Relaxed structures from a DFT study of an As vacancy near the interface of Al2O3 on cation-terminated In0.5Ga0.5As(001)

They can include metastable forms and reference structures, such as a clean host or a free molecule. Learned potentials proposed many of the starting structures, and made any amorphous part.

A periodic cell (Al58As47Ga28H2In28O98, charge +2, net moment 1 μB), relaxed in r2SCAN:
261
Lattice="11.849 0 0 0 11.7451 0 0.4268 0.5867 31.418" pbc="T T T"
In 0.431 0.121 0.014
O 7.562 10.439 0.037
Ga 9.112 3.159 0.07
In 6.509 5.544 0.06
Ga 2.598 3.303 0.218
In 11.613 6.417 0.264
In 6.063 0.098 0.37
Ga 8.781 9.1 0.434
Ga 2.954 9.21 0.867
As 4.34 4.701 1.521
As 7.587 1.868 1.562
As 10.261 4.687 1.677
As 10.37 10.648 1.662
As 1.642 1.646 1.801
As 1.591 7.49 1.832
As 7.487 7.45 1.751
As 4.462 10.676 2.049
Ga 9.288 0.652 2.822
In 0.06 3.215 3.12
In 5.903 3.276 3.085
Ga 3.125 6.097 3.179
Ga 8.859 6.058 3.201
In 11.865 9.158 3.195
Ga 2.96 0.329 3.369
In 6.048 9.014 3.354
As 1.699 4.624 4.625
As 10.293 7.561 4.616
As 4.411 1.792 4.681
As 10.304 1.794 4.698
As 7.515 4.618 4.674
As 4.352 7.585 4.739
As 1.648 10.5 4.735
In 11.888 0.243 6.133
Ga 8.896 3.203 6.147
In 11.93 6.084 6.111
In 5.842 0.29 6.238
Ga 3.004 3.193 6.185
In 5.94 6.073 6.163
Ga 2.969 9.015 6.193
Ga 9.156 8.708 6.421
As 7.606 1.646 7.596
As 1.639 1.703 7.619
As 10.311 4.627 7.598
As 1.625 7.551 7.642
As 10.278 10.509 7.601
As 4.366 4.624 7.654
As 7.521 7.5 7.704
As 4.358 10.451 7.653
Ga 3.003 0.246 9.104
Ga 8.933 0.2 9.137
In 5.978 3.138 9.099
In 11.898 3.167 9.115
Ga 3.01 6.097 9.11
Ga 8.974 6.051 9.131
In 11.883 9.023 9.12
In 5.971 9.045 9.178
As 4.378 1.694 10.567
As 10.317 1.673 10.573
As 7.588 4.615 10.565
As 1.63 4.669 10.566
As 4.382 7.525 10.587
As 10.31 7.536 10.587
As 1.628 10.519 10.55
As 7.584 10.504 10.604
Ga 3.007 3.204 12.001
Ga 8.972 3.18 12.037
Ga 2.979 9.01 11.988
In 11.912 0.225 12.097
In 6.019 0.282 12.066
In 6.024 6.1 12.092
In 11.923 6.112 12.118
Ga 8.942 8.998 12.053
As 4.369 10.478 13.367
As 1.636 1.801 13.482
As 7.61 1.787 13.512
As 4.389 4.622 13.493
As 10.293 10.451 13.505
As 10.337 4.608 13.556
As 1.645 7.629 13.564
As 7.628 7.557 13.582
Ga 3.058 12.008 14.755
Ga 3.045 6.11 14.943
In 5.974 9.125 14.914
Ga 8.984 12.016 14.906
In 5.952 3.183 15.034
In 11.926 3.203 15.127
Ga 9.002 6.044 15.079
In 11.795 8.984 15.095
As 1.597 10.703 16.212
As 4.488 1.451 16.339
As 7.453 10.755 16.315
As 4.487 7.553 16.391
As 10.368 1.56 16.501
As 7.63 4.539 16.538
As 1.764 4.708 16.492
As 10.363 7.426 16.692
Ga 2.897 9.062 17.416
Ga 8.761 9.12 17.522
Ga 3.084 2.916 17.632
In 6.426 6.463 17.804
In 0.444 0.493 18.04
Ga 8.887 2.818 18.002
O 1.517 8.018 18.153
In 6.095 0.401 18.3
In 0.493 6.203 18.307
O 7.378 8.181 18.413
O 1.632 2.143 18.587
O 7.868 1.499 18.927
O 4.361 3.354 18.932
H 9.668 3.716 18.996
O 2.816 10.041 19.083
O 8.764 10.18 19.139
O 3.417 6.058 19.5
O 4.344 0.727 19.592
Al 1.354 8.996 19.596
O 5.74 10.277 19.675
O 0.768 4.66 19.764
Al 4.613 4.861 19.777
O 6.11 5.85 19.796
Al 7.235 9.325 19.781
O 11.501 9.361 19.839
O 11.69 11.785 19.966
Al 1.184 2.987 20.072
Al 10.211 10.675 20.14
Al 4.048 10.812 20.138
O 11.831 7.002 20.483
Al 4.403 2.271 20.571
Al 8.054 1.495 20.75
O 11.497 2.535 20.809
O 6.31 2.217 20.896
O 2.301 8.349 20.947
Al 3.151 6.852 20.984
O 9.615 0.524 21.12
O 2.64 2.971 21.083
Al 0.518 5.553 21.249
O 7.236 8.247 21.224
O 4.805 4.052 21.365
Al 6.249 6.741 21.359
Al 11.033 8.379 21.353
O 8.604 3.128 21.488
O 9.62 9.603 21.457
Al 11.458 0.883 21.636
O 3.223 10.653 21.791
Al 10.334 3.322 21.932
Al 6.75 3.719 21.893
O 7.385 11.941 21.922
O 2.183 5.702 21.989
O 4.603 6.977 21.984
O 4.338 1.23 22.166
O 11.017 4.941 22.227
O 1.284 0.959 22.38
Al 3.125 4.116 22.433
O 6.991 5.47 22.355
O 9.925 7.426 22.483
Al 8.527 8.593 22.533
O 0.379 9.092 22.526
Al 2.197 9.284 22.462
Al 6.023 1.123 22.587
Al 9.02 11.502 22.811
Al 2.905 12.14 22.815
O 10.9 11.484 23.053
O 11.046 2.348 23.239
O 6.565 2.733 23.348
Al 10.353 6.06 23.48
O 1.65 3.785 23.599
O 2.934 8.148 23.635
O 4.219 4.809 23.677
O 8.59 9.992 23.723
Al 1.076 2.099 23.78
Al 3.858 6.611 23.775
Al 11.857 10.266 23.82
O 7.644 7.714 23.882
O 8.866 1.186 23.954
Al 7.392 5.995 24.026
O 1.845 10.384 24.063
O 9.036 5.188 24.238
O 2.828 1.35 24.342
O 6.188 0.499 24.359
O 11.823 6.409 24.424
Al 7.362 1.808 24.59
Al 1.235 5.14 24.715
O 5.297 6.83 24.781
Al 10.352 1.677 24.882
Al 2.47 9.04 25.093
O 12.129 1.479 25.23
Al 5.093 4.783 25.234
O 2.689 5.963 25.246
Al 8.235 8.961 25.154
O 11.079 9.578 25.241
O 6.867 4.834 25.252
O 6.41 9.591 25.463
O 9.538 7.578 25.584
Al 8.585 4.14 25.703
Al 11.486 7.807 25.704
O 10.269 3.35 25.771
Al 6.064 11.28 25.824
Al 3.7 1.579 25.86
Al 5.465 8.183 25.921
O 4.63 3.15 25.964
O 7.846 2.526 26.081
O 1.327 8.364 26.219
O 3.806 8.834 26.215
O 9.784 0.491 26.279
O 1.067 4.355 26.308
O 4.58 11.916 26.532
Al 10.364 10.509 26.715
Al 0.762 1.086 26.843
O 8.688 9.68 26.783
O 4.595 5.471 26.943
Al 2.68 5.173 26.979
O 11.25 6.576 27.032
O 2.404 1.591 27.111
Al 11.454 3.669 27.07
Al 9.493 6.619 27.054
O 12.15 11.203 27.061
O 6.666 7.549 27.152
O 6.927 12.058 27.198
O 8.804 5.024 27.256
Al 8.467 1.238 27.353
Al 2.693 8.183 27.607
Al 4.88 3.78 27.724
O 11.552 2.079 27.882
O 2.052 6.52 27.979
Al 7.872 8.739 28.136
O 3.118 3.91 28.208
Al 5.675 6.395 28.164
O 10.966 9.398 28.201
Al 5.389 0.558 28.3
Al 0.396 6.194 28.397
O 4.305 7.744 28.419
O 4.902 2.231 28.473
O 8.873 2.633 28.545
O 6.336 4.657 28.468
O 9.037 7.396 28.52
Al 0.435 10.447 28.614
Al 3.073 2.069 28.738
Al 8.068 4.204 28.703
O 11.777 4.512 28.664
O 2.045 9.593 28.701
O 6.504 9.739 28.819
O 9.133 11.981 28.82
O 3.721 11.995 29.115
Al 10.446 1.416 29.188
Al 10.247 8.382 29.491
Al 5.346 8.621 29.537
Al 7.834 10.992 29.638
O 11.645 7.149 29.676
O 8.767 9.443 29.702
O 11.723 11.789 29.697
O 6.227 7.096 29.814
Al 3.096 10.553 29.769
O 6.456 12.18 29.759
O 1.73 2.193 29.928
Al 0.593 3.548 30.004
O 8.346 4.745 30.422
O 10.869 2.68 30.563
O 4.276 9.487 30.607
H 4.099 3.305 30.674
O 1.422 4.691 31.079
O 10.616 8.636 31.265
O 2.196 10.839 31.259

A periodic cell (Al58As47Ga28H2In28O98, charge -4, net moment 1 μB), relaxed in r2SCAN:
261
Lattice="11.849 0 0 0 11.7451 0 0.4268 0.5867 31.418" pbc="T T T"
Ga 9.065 3.206 0.082
In 6.572 5.743 0.094
In 0.439 0.119 0.179
O 7.884 10.649 0.17
Ga 2.69 3.375 0.293
In 11.378 6.695 0.331
In 6.13 0.11 0.52
Ga 2.882 9.214 0.911
Ga 8.946 9.326 0.959
As 4.371 4.829 1.523
As 7.62 1.953 1.621
As 10.223 4.772 1.671
As 1.698 1.724 1.853
As 1.504 7.529 1.882
As 7.459 7.594 1.897
As 4.39 10.672 2.022
As 10.477 10.869 2.004
In 0.077 3.311 3.12
In 5.813 3.274 3.141
Ga 3.095 6.122 3.232
Ga 8.911 0.563 3.298
Ga 8.856 6.138 3.304
In 11.892 9.182 3.406
Ga 3.071 0.443 3.454
In 6.034 9.211 3.538
As 10.402 1.925 4.707
As 1.723 4.644 4.653
As 7.536 4.606 4.698
As 4.339 7.617 4.73
As 4.672 1.625 4.845
As 10.233 7.652 4.761
As 1.746 10.559 4.807
In 7.493 11.05 5.138
Ga 3.145 3.125 6.074
In 0.091 6.137 6.105
In 11.918 0.306 6.151
Ga 8.921 3.155 6.218
In 5.998 6.146 6.152
Ga 3.122 9.116 6.298
Ga 8.876 9.141 6.335
As 7.551 1.41 7.342
As 4.657 10.697 7.387
As 1.744 1.719 7.608
As 4.44 4.608 7.607
As 10.351 4.652 7.605
As 1.705 7.554 7.632
As 7.597 7.543 7.719
As 10.446 10.507 7.702
In 6.083 2.995 8.889
Ga 3.17 11.903 8.949
Ga 8.988 0.264 9.004
In 5.936 9.12 9.013
In 11.962 3.166 9.052
Ga 3.079 6.072 9.058
Ga 8.992 6.067 9.093
In 0.146 9.006 9.134
As 4.445 1.678 10.492
As 10.359 1.693 10.532
As 7.625 4.536 10.468
As 1.689 4.653 10.548
As 4.434 7.547 10.523
As 1.756 10.512 10.519
As 7.631 10.502 10.507
As 10.348 7.538 10.582
Ga 3.076 3.159 11.934
In 6.074 6.063 11.935
In 6.078 0.258 11.97
Ga 9.015 3.178 11.981
Ga 3.037 8.989 11.95
Ga 8.945 9.02 11.98
In 11.962 11.946 11.97
In 11.959 6.096 12.07
As 4.427 10.46 13.34
As 1.682 1.737 13.423
As 4.464 4.608 13.417
As 10.314 10.48 13.434
As 7.647 1.77 13.475
As 10.369 4.599 13.543
As 7.614 7.535 13.505
As 1.681 7.611 13.546
Ga 3.077 11.941 14.728
Ga 3.112 6.072 14.865
In 5.982 9.081 14.89
Ga 9.005 12.004 14.87
In 11.97 3.134 15.046
In 5.98 3.152 14.978
Ga 9.004 6.077 14.999
In 11.772 8.98 15.004
As 1.611 10.626 16.206
As 4.5 1.423 16.318
As 7.427 10.77 16.288
As 1.875 4.595 16.383
As 4.461 7.532 16.396
As 10.404 1.53 16.497
As 7.654 4.522 16.498
As 10.302 7.483 16.617
Ga 2.787 8.94 17.491
Ga 8.71 9.138 17.465
Ga 3.103 2.86 17.617
In 6.412 6.422 17.766
In 0.493 0.43 18.026
Ga 8.901 2.806 17.964
In 0.34 5.942 18.046
O 1.459 7.798 18.18
In 6.066 0.384 18.274
O 7.352 8.155 18.384
O 1.639 2.123 18.611
O 7.867 1.496 18.918
O 4.359 3.3 18.963
H 9.67 3.684 18.994
O 2.718 9.91 19.116
O 8.707 10.159 19.15
O 3.493 6.035 19.536
O 4.292 0.665 19.623
Al 1.172 8.607 19.695
Al 7.181 9.291 19.739
O 5.666 10.197 19.684
O 0.816 4.672 19.808
Al 4.655 4.812 19.785
O 6.159 5.79 19.802
O 11.4 9.314 19.842
O 11.672 11.747 19.953
Al 1.197 2.991 20.084
Al 3.962 10.728 20.106
Al 10.17 10.66 20.109
Al 4.391 2.221 20.578
O 11.99 7.145 20.648
Al 8.05 1.487 20.728
O 11.513 2.517 20.835
O 6.304 2.192 20.893
Al 3.212 6.819 21.013
O 2.372 8.315 20.998
O 9.613 0.53 21.102
O 2.643 2.938 21.115
O 7.236 8.22 21.197
Al 0.561 5.593 21.252
O 4.813 4.026 21.391
Al 6.264 6.705 21.352
Al 10.994 8.435 21.427
O 8.606 3.119 21.489
O 9.588 9.662 21.505
Al 11.466 0.84 21.588
O 3.198 10.653 21.814
Al 10.342 3.325 21.934
Al 6.744 3.692 21.895
O 7.388 11.924 21.906
O 2.227 5.685 22.024
O 4.642 6.953 22.024
O 4.343 1.22 22.196
O 11.006 4.974 22.183
O 1.268 0.953 22.398
O 6.995 5.441 22.361
Al 3.13 4.089 22.455
O 9.89 7.443 22.486
Al 8.478 8.603 22.524
O 0.375 9.14 22.549
Al 2.198 9.278 22.475
Al 6.03 1.088 22.596
Al 9.029 11.477 22.781
Al 2.899 12.143 22.829
O 10.905 11.495 23.038
O 11.034 2.42 23.295
O 6.571 2.699 23.343
Al 10.323 6.055 23.465
O 1.633 3.78 23.615
O 4.201 4.774 23.716
O 2.913 8.139 23.661
O 8.544 9.992 23.713
Al 1.046 2.099 23.793
Al 3.817 6.58 23.809
O 8.885 1.163 23.932
O 7.602 7.704 23.85
Al 11.86 10.304 23.857
Al 7.343 5.99 24.035
O 1.836 10.382 24.109
O 9.007 5.195 24.237
O 6.216 0.464 24.367
O 2.82 1.341 24.362
O 11.772 6.392 24.443
Al 7.383 1.776 24.577
Al 1.199 5.127 24.742
O 5.26 6.826 24.785
Al 10.328 1.71 24.912
Al 2.424 9.014 25.121
Al 8.167 8.963 25.126
O 12.108 1.447 25.233
O 11.039 9.601 25.247
Al 5.066 4.734 25.275
O 6.835 4.827 25.253
O 2.64 5.964 25.259
O 6.347 9.566 25.406
O 9.482 7.606 25.572
Al 8.565 4.167 25.731
Al 11.412 7.806 25.722
O 10.262 3.388 25.818
Al 3.715 1.517 25.893
Al 5.393 8.183 25.927
Al 6.093 11.258 25.864
O 7.863 2.54 26.027
O 4.646 3.086 25.977
O 1.252 8.344 26.222
O 9.756 0.53 26.292
O 1.043 4.326 26.322
O 3.732 8.79 26.255
O 4.584 11.844 26.522
O 8.586 9.74 26.706
Al 10.286 10.543 26.716
Al 0.76 1.072 26.849
O 4.531 5.41 26.935
Al 2.625 5.138 27.041
O 2.409 1.528 27.126
Al 11.436 3.692 27.13
O 11.148 6.608 27.076
Al 9.382 6.704 27.086
O 6.57 7.509 27.107
O 12.114 11.2 27.085
O 6.962 12.084 27.214
O 8.719 5.101 27.253
Al 8.465 1.33 27.395
Al 2.606 8.126 27.631
Al 4.859 3.7 27.759
O 11.555 2.081 27.875
O 1.912 6.485 27.995
Al 7.608 8.893 28.058
O 3.107 3.84 28.216
Al 5.596 6.382 28.179
O 10.81 9.494 28.224
O 4.16 7.591 28.446
O 6.012 9.755 28.428
Al 5.435 12.122 28.387
O 4.917 2.114 28.463
O 8.684 2.732 28.504
O 6.249 4.668 28.496
Al 12.103 6.248 28.496
O 8.856 7.527 28.484
Al 12.222 10.428 28.641
Al 7.992 4.295 28.735
O 11.762 4.527 28.709
O 1.966 9.548 28.703
Al 3.085 1.979 28.784
O 9.264 12.131 28.861
O 3.716 11.92 29.145
Al 10.661 1.382 29.284
Al 9.966 8.538 29.496
Al 5.184 8.613 29.465
O 8.417 9.583 29.51
O 11.427 7.256 29.703
O 6.2 7.184 29.767
Al 3.017 10.509 29.799
Al 8.102 11.239 29.845
O 11.785 11.761 29.758
O 1.7 2.138 29.902
O 6.528 12.062 29.855
Al 0.653 3.559 30.061
O 8.37 4.86 30.392
O 10.897 2.703 30.558
O 4.162 9.415 30.611
H 4.092 3.272 30.689
O 1.515 4.688 31.062
O 10.398 8.879 31.212
O 2.103 10.797 31.258

A periodic cell (Al58As47Ga28H2In28O98, charge -3), relaxed in r2SCAN:
261
Lattice="11.849 0 0 0 11.7451 0 0.4268 0.5867 31.418" pbc="T T T"
Ga 9.059 3.205 0.081
In 6.559 5.744 0.085
In 0.447 0.108 0.178
O 7.889 10.643 0.175
Ga 2.69 3.37 0.293
In 11.374 6.694 0.332
In 6.132 0.101 0.524
Ga 2.885 9.2 0.904
Ga 8.95 9.32 0.964
As 4.373 4.821 1.529
As 7.62 1.947 1.623
As 10.226 4.766 1.673
As 1.702 1.717 1.855
As 1.505 7.52 1.885
As 7.464 7.582 1.895
As 4.388 10.661 2.02
As 10.485 10.861 2.006
In 0.083 3.307 3.121
In 5.818 3.267 3.145
Ga 3.096 6.117 3.236
Ga 8.924 0.566 3.292
Ga 8.862 6.128 3.307
In 0.051 9.175 3.412
Ga 3.076 0.437 3.455
In 6.029 9.192 3.526
As 10.406 1.925 4.714
As 1.727 4.639 4.665
As 7.541 4.599 4.706
As 4.341 7.612 4.74
As 10.242 7.643 4.771
As 1.752 10.556 4.815
As 4.679 1.617 4.852
In 7.511 11.017 5.105
Ga 3.154 3.12 6.078
In 0.098 6.132 6.122
In 11.924 0.305 6.151
Ga 8.922 3.149 6.226
In 6.005 6.144 6.154
Ga 3.131 9.119 6.304
Ga 8.888 9.132 6.343
As 7.554 1.405 7.361
As 4.664 10.7 7.41
As 1.748 1.717 7.617
As 4.448 4.609 7.615
As 10.351 4.645 7.625
As 1.72 7.557 7.647
As 7.603 7.538 7.729
As 10.453 10.509 7.709
In 6.093 3 8.892
Ga 8.999 0.262 9.013
In 5.953 9.12 9.023
Ga 3.173 11.91 8.961
In 11.971 3.162 9.062
Ga 3.096 6.076 9.067
Ga 8.992 6.064 9.107
In 0.161 9.018 9.137
As 4.449 1.693 10.505
As 7.62 4.539 10.497
As 4.455 7.55 10.548
As 1.762 10.521 10.544
As 7.649 10.498 10.527
As 10.374 1.684 10.557
As 1.698 4.66 10.555
As 10.363 7.543 10.582
Ga 3.082 3.178 11.94
In 6.086 0.266 11.961
Ga 9.02 3.171 11.984
In 6.081 6.067 11.979
Ga 3.057 8.999 11.958
Ga 8.973 9.014 11.988
In 11.978 11.951 12.01
In 11.969 6.105 12.066
As 4.442 10.478 13.352
As 1.693 1.777 13.454
As 7.655 1.764 13.484
As 4.441 4.624 13.463
As 10.379 4.604 13.54
As 7.67 7.524 13.537
As 10.338 10.455 13.475
As 1.697 7.613 13.551
Ga 3.103 11.981 14.723
Ga 3.082 6.087 14.909
In 6.022 9.086 14.859
Ga 9.014 11.997 14.867
In 5.995 3.162 14.972
Ga 9.034 6.035 15.035
In 11.826 8.966 15.035
In 11.963 3.173 15.064
As 1.622 10.684 16.201
As 4.505 1.462 16.328
As 7.476 10.73 16.293
As 4.512 7.543 16.377
As 10.381 1.561 16.487
As 7.655 4.519 16.522
As 1.784 4.685 16.473
As 10.388 7.42 16.672
Ga 2.911 9.04 17.399
Ga 8.773 9.098 17.493
Ga 3.08 2.904 17.621
In 6.432 6.43 17.782
In 0.439 0.481 18.002
Ga 8.89 2.813 17.982
In 6.094 0.391 18.248
O 1.544 7.986 18.161
In 0.491 6.175 18.264
O 7.4 8.145 18.402
O 1.634 2.119 18.599
O 7.856 1.499 18.925
O 4.34 3.335 18.953
H 9.664 3.676 19.019
O 2.825 10.019 19.09
O 8.759 10.166 19.122
O 3.382 6.028 19.519
O 4.352 0.704 19.613
Al 1.368 8.981 19.582
Al 7.233 9.297 19.749
O 5.733 10.237 19.679
O 0.735 4.635 19.765
Al 4.592 4.846 19.787
O 6.085 5.835 19.796
O 11.522 9.35 19.838
O 11.676 11.776 19.951
Al 1.169 2.967 20.071
Al 10.207 10.652 20.118
Al 4.054 10.79 20.14
O 11.808 6.979 20.484
Al 4.393 2.255 20.575
Al 8.029 1.492 20.739
O 11.489 2.515 20.838
O 6.293 2.226 20.899
Al 3.114 6.824 20.999
O 2.281 8.332 20.956
O 9.594 0.508 21.108
O 2.615 2.944 21.096
Al 0.475 5.528 21.246
O 7.219 8.222 21.198
Al 11.03 8.356 21.342
O 4.768 4.041 21.382
Al 6.216 6.728 21.357
O 9.617 9.556 21.412
O 8.588 3.113 21.505
Al 11.453 0.847 21.616
O 3.21 10.638 21.802
Al 6.727 3.708 21.913
O 7.366 11.946 21.917
Al 10.316 3.297 21.957
O 2.14 5.673 21.994
O 4.569 6.948 21.985
O 4.325 1.218 22.183
O 10.975 4.927 22.236
O 1.267 0.942 22.395
Al 3.088 4.094 22.443
O 6.943 5.459 22.366
O 9.916 7.409 22.476
Al 8.517 8.571 22.497
O 0.357 9.067 22.534
Al 2.174 9.268 22.47
Al 6.007 1.104 22.614
Al 9.007 11.512 22.8
Al 2.892 12.125 22.83
O 10.89 11.454 23.011
O 11.027 2.355 23.281
O 6.543 2.711 23.358
Al 10.29 6.044 23.497
O 1.622 3.763 23.616
O 2.899 8.122 23.635
O 4.176 4.771 23.706
O 8.571 9.985 23.663
Al 1.049 2.076 23.804
Al 3.819 6.578 23.816
O 7.626 7.711 23.834
Al 11.823 10.245 23.824
O 8.869 1.176 23.948
Al 7.267 6.018 24.058
O 1.81 10.355 24.07
O 8.954 5.2 24.245
O 6.2 0.471 24.374
O 2.812 1.307 24.368
O 11.759 6.374 24.453
Al 7.361 1.786 24.595
Al 1.192 5.122 24.74
O 5.303 6.849 24.722
Al 10.32 1.713 24.934
Al 2.413 8.998 25.101
Al 8.184 8.968 25.099
O 12.102 1.455 25.245
O 2.634 5.971 25.244
O 11.03 9.586 25.244
Al 5.044 4.654 25.26
O 6.799 4.808 25.254
O 6.361 9.57 25.382
O 9.485 7.595 25.565
Al 8.544 4.173 25.73
Al 11.407 7.791 25.723
O 10.256 3.397 25.809
Al 3.702 1.477 25.904
Al 5.405 8.188 25.899
Al 6.093 11.25 25.869
O 7.857 2.543 26.039
O 4.635 3.04 25.974
O 1.249 8.338 26.212
O 3.734 8.771 26.219
O 9.75 0.529 26.296
O 1.047 4.32 26.319
O 4.577 11.811 26.529
O 8.588 9.738 26.687
Al 10.287 10.538 26.715
Al 0.75 1.067 26.86
O 4.525 5.388 26.898
Al 2.621 5.13 27.041
O 2.403 1.509 27.137
Al 11.434 3.692 27.128
O 11.143 6.598 27.08
Al 9.377 6.699 27.082
O 6.569 7.502 27.083
O 12.106 11.193 27.081
O 6.958 12.082 27.213
O 8.703 5.101 27.253
Al 8.459 1.329 27.407
Al 2.605 8.119 27.615
Al 4.855 3.684 27.758
O 11.545 2.08 27.876
O 1.909 6.481 27.987
Al 7.609 8.894 28.044
O 3.108 3.832 28.213
Al 5.594 6.374 28.152
O 10.807 9.488 28.221
O 4.161 7.581 28.419
O 6.006 9.75 28.408
Al 5.434 12.104 28.395
O 4.914 2.099 28.462
O 8.674 2.732 28.513
O 6.236 4.663 28.485
Al 12.102 6.244 28.499
O 8.85 7.527 28.475
Al 12.22 10.419 28.638
Al 7.981 4.293 28.738
O 11.765 4.523 28.709
O 1.967 9.54 28.689
Al 3.084 1.967 28.792
O 9.263 12.131 28.865
O 3.715 11.911 29.154
Al 10.662 1.378 29.291
Al 5.181 8.603 29.446
Al 9.961 8.534 29.494
O 8.412 9.581 29.5
O 6.198 7.175 29.747
O 11.423 7.252 29.704
Al 3.014 10.495 29.795
O 11.789 11.756 29.754
O 1.697 2.132 29.906
Al 8.106 11.235 29.85
O 6.528 12.048 29.859
Al 0.651 3.555 30.064
O 8.356 4.86 30.396
O 10.894 2.702 30.561
O 4.161 9.397 30.6
H 4.092 3.268 30.688
O 1.515 4.684 31.064
O 10.395 8.876 31.209
O 2.101 10.78 31.255
